Relaxed structures from a DFT study of interstitial O near the interface of amorphous HfO2 on amorphous In3GaZn2O8

They can include metastable forms and reference structures, such as a clean host or a free molecule. Learned potentials proposed many of the starting structures, and made any amorphous part.

A periodic cell (Ga20Hf80In60O321Zn40, charge -2), relaxed in HSE06:
521
Lattice="11 11 0 -11 11 0 0 0 26.6804" pbc="T T T"
O 4.347 5.788 0.307
In 1.714 9.256 0.263
O 4.346 16.786 0.327
In 1.724 20.239 0.288
O -5.925 11.028 0.499
O 5.027 11.054 0.539
Ga 0.836 4.077 0.747
O -7.513 8.287 0.707
O 3.475 8.298 0.7
Ga 0.833 15.096 0.77
O -0.489 5.395 0.903
O -0.513 16.394 0.894
In -1.345 1.811 0.967
In -1.369 12.84 0.963
O 0.411 7.79 1.108
Zn -5.879 12.886 1.099
Zn 5.057 12.907 1.139
O 0.401 18.786 1.127
O -3.946 5.295 1.416
Zn -4.092 7.37 1.405
Zn 6.896 7.408 1.422
O -3.978 16.316 1.425
O -2.141 7.362 1.544
O -3.567 9.701 1.468
O 7.426 9.679 1.465
O -2.152 18.364 1.555
In -1.395 9.405 1.788
In -1.37 20.396 1.804
O 0.627 2.584 1.905
O 1.95 5.084 1.935
In -6.109 9.524 1.942
O 0.692 10.227 1.887
In -9.062 11.949 1.891
In 1.903 11.958 1.94
O 0.613 13.602 1.923
O 0.72 21.223 1.906
In 4.838 9.537 1.955
O 1.934 16.116 1.958
In 3.657 6.534 2.084
In 3.667 17.54 2.118
In -2.083 5.267 2.349
Zn 7.22 11.41 2.32
In -2.103 16.279 2.338
Ga 0.741 6.467 2.394
Zn -3.769 11.408 2.389
O -7.412 13.172 2.401
Ga 0.742 17.498 2.445
O -1.757 11.421 2.488
O 9.24 11.4 2.492
O 3.554 13.178 2.474
O -4.523 13.296 2.515
O 6.471 13.294 2.501
Zn -5.036 15.139 2.486
Zn 5.963 15.144 2.468
O -5.597 7.629 2.724
O 5.359 7.644 2.738
O -1.811 14.222 2.738
O -1.801 3.201 2.756
O -7.851 10.435 2.859
O 3.095 10.418 2.92
O 2.121 7.382 3.247
Zn 3.032 3.82 3.252
Zn 3.027 14.853 3.333
O 2.125 18.413 3.281
O 4.602 5.056 3.432
O 4.617 16.048 3.427
O 5.744 10.723 3.546
O -0.503 6.002 3.641
O -5.234 10.699 3.553
In 1.503 9.263 3.686
O -0.532 16.991 3.653
In 1.588 20.318 3.741
Zn -6.785 11.852 3.84
O -0.756 9.101 3.871
Zn 4.177 11.846 3.875
O -0.739 20.075 3.875
In 0.014 3.29 4.016
Zn 7.799 13.434 3.964
Zn -3.18 13.478 3.988
In 0.014 14.35 4.031
O -3.091 5.623 4.22
O -3.142 16.62 4.216
O 0.624 1.247 4.328
O 0.641 12.273 4.345
In -1.091 11.116 4.534
In 9.92 11.061 4.569
O 1.831 4.047 4.7
In -5.239 6.614 4.677
In 5.713 6.6 4.654
In -1.775 7.387 4.66
O 1.797 15.15 4.734
In -1.81 18.393 4.661
O -3.712 8.12 4.838
O 7.229 8.106 4.808
O -3.033 11.674 4.931
O 7.989 11.666 4.932
In 6.596 9.935 5.313
In -4.419 9.917 5.36
O 3.407 12.276 5.531
O -7.532 12.397 5.473
O -1.217 3.649 5.623
O -1.329 14.541 5.582
O 3.935 17.992 5.638
O 3.769 6.911 5.66
O 1.795 9.324 5.741
O -9.053 9.666 5.738
O -4.019 14.11 5.655
O 7.055 14.083 5.655
Ga -2.909 4.647 5.843
Ga -2.977 15.658 5.833
In 2.556 5.252 6.211
In -9.469 11.9 6.237
O -4.617 5.514 6.329
O 4.703 9.679 6.298
O -6.296 9.757 6.297
In 1.478 11.957 6.297
In 2.46 16.468 6.266
O -4.722 16.553 6.346
Ga 3.297 8.469 6.514
O -0.447 10.93 6.529
O -1.226 18.933 6.542
O -1.108 7.839 6.553
O 10.608 10.884 6.553
Ga -7.689 8.41 6.671
Ga -6.728 11.457 6.848
Zn 5.471 14.606 6.785
Ga 4.234 11.37 6.924
In -3.429 12.431 6.913
In 7.592 12.421 6.942
Zn -5.533 14.617 6.886
Zn 0.267 9.107 6.994
Zn 0.432 19.931 6.966
O 1.728 18.384 7.084
O 7.384 10.359 7.187
O -3.618 10.372 7.252
O -5.448 12.618 7.428
O 5.529 12.564 7.375
O 3.867 15.395 7.387
O -2.21 16.267 7.406
O 3.808 4.306 7.506
O -2.181 5.246 7.468
O 0.989 5.449 7.497
In -0.444 3.889 7.656
In -0.574 14.755 7.663
O 1.035 15.921 7.662
O 0.817 2.167 7.882
O 2.724 11.174 7.918
O -8.19 11.428 7.938
Ga -1.922 18.003 7.916
Ga -1.868 6.983 7.953
O 0.735 13.01 7.967
O -1.94 2.248 8.075
O -2.009 13.235 8.096
Zn -4.615 5.987 8.156
O 2.741 8.082 8.23
Zn -4.695 17.081 8.172
In 10.325 11.489 8.546
O -7.367 8.407 8.57
In -0.792 11.496 8.598
O -3.472 7.518 8.733
O 7.495 7.545 8.746
O 6.331 14.966 8.764
O -4.695 15.134 8.819
Zn 1.261 17.459 8.826
O 0.403 9.707 8.883
O 0.603 20.722 8.883
Zn 1.44 6.681 8.979
In -4.043 9.595 9.117
In 7.048 9.679 9.086
O -0.603 6.982 9.308
Zn -8.886 13.022 9.34
O -0.656 17.958 9.252
Zn 5.403 12.303 9.393
Zn -5.592 12.385 9.432
Zn 2.032 12.904 9.394
In 4.273 15.387 9.44
In 4.284 4.512 9.549
In -8.293 9.994 9.489
In 2.563 9.741 9.552
O 5 10.364 9.56
In -2.993 3.292 9.732
O 9.098 9.974 9.692
O -5.95 10.506 9.726
O 7.274 12.132 9.715
O -0.991 4.195 9.792
O -5.677 6.26 9.801
O -2.048 10.029 9.78
O -3.752 12.371 9.84
In -3.053 14.385 9.841
O -1.066 15.187 9.826
O 5.232 6.46 9.854
O 3.93 13.401 9.854
O -7.031 13.518 9.915
O 2.655 16.596 10.121
Ga -0.411 19.731 10.23
O 2.633 5.665 10.269
Ga -0.558 8.763 10.282
In -7.315 7.38 10.424
O -0.573 1.16 10.497
O -0.634 12.181 10.548
O 1.317 8.043 10.739
O 1.31 18.816 10.689
Ga -1.242 5.865 10.782
O 2.265 11.413 10.758
O -8.672 11.527 10.778
Ga -1.233 16.875 10.789
In 6.993 7.076 10.991
In -4.082 6.967 11.061
O 1.622 2.993 11.168
O -3.016 5.214 11.172
In 3.743 7.182 11.183
O -4.448 8.978 11.162
O 6.671 9.103 11.163
In 8.547 11.508 11.226
O 1.613 13.955 11.173
O -3.041 16.274 11.211
O -1.88 7.621 11.327
In -2.527 11.604 11.295
O -1.83 18.641 11.316
Ga 5.161 10.134 11.508
In -0.41 2.997 11.556
O -7.501 9.082 11.586
O 3.576 9.155 11.558
Ga -5.884 10.088 11.626
In -0.412 14.019 11.625
O -2.508 2.644 11.747
Zn -10.245 11.361 11.84
Zn 0.696 11.35 11.84
In -7.433 12.94 11.944
In 3.523 12.905 11.917
O -2.491 13.711 11.88
In 2.033 15.826 12.011
O -0.114 20.631 12.033
In 2.005 4.783 12.121
O -0.258 9.655 12.095
O 3.988 15.017 12.118
O 4.018 4.079 12.16
O -0.158 5.215 12.175
O 5.409 11.874 12.219
O -0.126 16.217 12.153
O -5.604 11.879 12.306
O -5.697 6.733 12.523
O 5.398 6.762 12.569
In 1.437 19.276 12.728
In 1.275 8.318 12.811
Zn -2.974 4.148 12.897
O -3.008 10.65 13.027
O 8.133 10.686 13.041
Zn -2.922 15.253 12.969
O -0.167 1.507 13.144
In -1.942 8.765 13.075
In -1.808 19.767 13.075
O 2.58 6.597 13.176
O -0.18 12.47 13.184
Ga 4.938 16.087 13.221
Ga 4.975 5.108 13.296
O 2.252 17.423 13.436
O -8.379 12.02 13.586
O 2.627 11.993 13.577
O -5.821 9.828 13.683
O 5.225 9.856 13.691
O -4.601 15.121 13.826
O 6.361 15.079 13.772
O -0.343 7.476 13.869
Zn -5.206 7.985 13.947
O 1.229 14.882 13.92
O -0.265 18.536 13.884
O 1.215 3.93 13.963
Zn 5.904 8.054 13.999
O -3.326 7.708 14.089
O -3.239 18.756 14.101
Hf -4.654 11.401 14.216
Hf 6.367 11.417 14.2
Zn -7.642 10.366 14.342
Zn 3.384 10.357 14.328
O -1.832 4.575 14.415
Hf -0.059 5.564 14.368
O -1.724 15.662 14.425
Hf 0.117 16.631 14.363
Hf 1.181 2.027 14.688
O -8.743 8.756 14.671
O 2.227 8.767 14.656
Zn -1.197 11.725 14.744
Zn 9.777 11.718 14.659
Hf 1.203 13.035 14.671
O 4.32 5.313 15.034
O 4.326 16.293 14.991
O -5.765 12.943 15.123
O 5.212 12.917 15.093
Hf 3.13 6.999 15.351
O 0.488 10.925 15.416
O -10.515 10.955 15.388
O -2.928 11.467 15.393
O 8.072 11.466 15.386
Hf 3.111 17.953 15.368
Zn -2.737 6.708 15.562
Zn -2.639 17.728 15.554
O -0.573 2.435 15.658
O -6.119 7.95 15.685
O 4.89 7.989 15.678
O -0.544 13.434 15.686
Hf 5.805 14.905 15.745
O 1.467 5.924 15.808
Hf -5.151 14.91 15.791
O 1.546 16.81 15.952
O -1.013 5.943 16.248
O -5.154 10.756 16.181
O 5.881 10.779 16.199
O -8.542 13.39 16.232
O 2.469 13.367 16.237
O -7.887 10.738 16.299
O 3.133 10.711 16.294
O -0.924 16.989 16.262
Hf -1.758 3.855 16.436
O -4.058 5.443 16.389
O -3.477 13.839 16.395
O 7.473 13.811 16.388
Hf -1.694 14.907 16.409
O -4.017 16.476 16.373
Hf -9.626 9.741 16.662
Hf 1.383 9.738 16.687
Hf -6.655 12.225 16.845
Hf 4.343 12.219 16.845
O -3.36 7.937 17.064
O 7.652 7.95 17.063
Hf -5.195 8.927 17.185
Hf 5.819 8.941 17.2
O 2.486 7.822 17.267
Hf -3.203 11.942 17.318
Hf 7.777 11.926 17.309
O -6.337 14.405 17.347
O 4.671 14.398 17.337
O 2.479 18.837 17.294
O -0.206 8.288 17.388
O -0.197 19.316 17.396
O 0.14 4.121 17.594
Hf 0.635 6.414 17.63
O 0.132 15.108 17.625
O -1.526 10.695 17.672
O 9.465 10.703 17.669
Hf 0.654 17.441 17.687
Hf 2.023 3.326 17.91
Hf 2.012 14.327 17.904
O -1.753 2.095 18.241
O -2.366 4.664 18.22
O -2.344 15.674 18.204
Hf -3.921 6.025 18.348
Hf -1.963 8.819 18.341
O -5.049 12.284 18.318
O 5.942 12.28 18.333
O -1.759 13.073 18.283
Hf -3.893 17.034 18.337
Hf -1.957 19.827 18.344
O -5.691 7.394 18.437
O 5.321 7.405 18.437
O -6.503 9.895 18.526
O 4.502 9.903 18.532
O -3.779 10.031 18.516
O 7.223 10.034 18.532
O -9.712 10.686 18.47
O 1.293 10.68 18.487
O 2.18 5.198 18.704
O -7.633 12.901 18.68
O 3.364 12.907 18.684
O 2.191 16.17 18.756
O 0.901 2.148 19.123
O 0.903 13.142 19.135
Hf -0.51 0.58 19.221
Hf -0.514 11.574 19.238
O -5.006 15.818 19.305
O 5.977 15.821 19.337
Hf -0.945 3.691 19.429
Hf -7.383 8.152 19.383
Hf 3.635 8.16 19.4
Hf -5.75 14.01 19.442
Hf 5.239 14.007 19.445
Hf -0.951 14.682 19.439
O -0.309 5.894 19.504
O -2.652 7.197 19.498
O -0.306 16.883 19.526
O -2.634 18.203 19.498
O 1.523 7.743 19.767
O 1.5 18.723 19.757
O -0.98 9.498 20
Hf -5.101 10.697 20.021
Hf 5.897 10.711 20.032
O -0.981 20.51 20.004
Hf -8.498 11.684 20.082
Hf 2.497 11.698 20.092
O -4.17 13.462 20.515
O 6.824 13.456 20.517
Hf 1.537 5.8 20.629
O -1.161 1.955 20.7
O -2.277 4.51 20.733
O 3.639 6.563 20.65
O -8.28 9.72 20.734
O -6.478 12.043 20.718
O 4.516 12.05 20.729
O -1.165 12.951 20.721
O -2.292 15.518 20.723
Hf 1.535 16.783 20.655
O 3.628 17.585 20.674
O 2.725 9.737 20.753
O -5.922 9.039 20.907
O 5.073 9.04 20.913
O 0.494 4.008 21.028
O -10.354 11.201 20.998
O 0.641 11.2 21.011
Hf -1.693 6.354 21.136
O -6.693 14.704 21.145
O 0.478 15.004 21.053
Hf -1.688 17.351 21.141
Hf 0.714 9.093 21.194
O 4.302 14.701 21.157
Hf 0.712 20.088 21.191
O -3.675 10.643 21.377
O 7.319 10.647 21.392
O -8.691 12.938 21.708
O 2.304 12.94 21.725
O 0.112 6.994 21.881
O 0.114 17.993 21.894
Hf -3.507 14.506 22
Hf 7.491 14.5 22.001
Hf 0.327 2.162 22.07
O -2.945 7.619 22.101
Hf 0.32 13.16 22.089
O -2.944 18.62 22.098
Hf 4.397 5.506 22.231
Hf 4.4 16.503 22.235
O -4.583 5.22 22.392
O -4.585 16.228 22.384
O 2.262 5.652 22.529
O 2.266 16.642 22.55
Hf -7.085 9.145 22.592
Hf 3.905 9.165 22.602
Hf -6.838 13.158 22.643
Hf -2.782 9.536 22.663
Hf 8.226 9.533 22.662
Hf 4.157 13.164 22.659
O 1.969 8.578 22.825
O -0.766 9.412 22.799
O 1.973 19.576 22.82
O -0.758 20.409 22.8
O -2.136 5.367 23.074
O -6.79 11.044 23.108
O 4.217 11.058 23.127
O -2.137 16.365 23.074
O -2.098 2.624 23.275
O -6.189 7.379 23.271
O 4.792 7.392 23.271
O -4.803 13.377 23.253
O 6.2 13.368 23.263
O -2.097 13.632 23.279
O 4.038 4.059 23.629
O 4.048 15.063 23.645
O 0.602 0.69 23.714
O 0.605 11.692 23.729
O 0.429 3.261 23.81
Hf -3.726 6.599 23.803
Hf 1.353 6.88 23.818
O 0.43 14.262 23.827
Hf -3.72 17.596 23.8
Hf 1.359 17.884 23.828
O -2.371 10.93 24.235
O 8.633 10.919 24.243
O -3.708 8.66 24.262
O 7.299 8.655 24.26
O -7.785 12.835 24.547
Hf -1.278 4.226 24.551
O 3.213 12.843 24.567
Hf -1.274 15.228 24.56
Hf -0.484 10.264 24.69
Hf -3.454 12.717 24.667
Hf 7.55 12.705 24.672
Hf -0.47 21.256 24.692
O -7.226 9.213 24.837
O 3.756 9.228 24.846
O -0.056 5.921 24.903
O -4.85 11.208 24.916
O -0.057 16.926 24.903
O -5.228 5.817 25.007
O 5.767 5.819 24.99
O 2.817 6.323 25.034
O 6.149 11.201 24.951
O 2.821 17.323 25.046
Hf 1.177 1.913 25.249
O 0.594 8.521 25.237
O 0.61 19.52 25.248
Hf -6.859 11.13 25.252
Hf 4.138 11.142 25.275
Hf 1.171 12.916 25.272
O -2.962 3.517 25.472
O -2.569 6.257 25.471
O -2.963 14.529 25.476
O -2.572 17.261 25.474
Hf 3.857 4.347 25.597
Hf -6.495 7.405 25.596
Hf 4.498 7.411 25.578
Hf 3.847 15.352 25.614
Hf -3.7 9.924 26.081
Hf 7.32 9.903 26.077
O -0.132 0.579 26.191
O -0.402 3.124 26.205
O -1.698 9.168 26.211
O -0.15 11.583 26.196
O -0.402 14.13 26.213
O -1.683 20.164 26.216
O 2.167 3.523 26.266
Zn -4.249 4.674 26.306
O 2.16 14.53 26.29
Zn -4.247 15.696 26.308
Hf -0.967 7.125 26.36
O -5.726 14.191 26.38
O 5.258 14.192 26.408
Hf -0.964 18.115 26.369
O 6.052 8.319 26.542
O -8.607 11.296 26.485
O 2.379 11.313 26.508
O -4.939 8.319 26.553
O -3.032 11.984 26.605
O 7.979 11.969 26.617
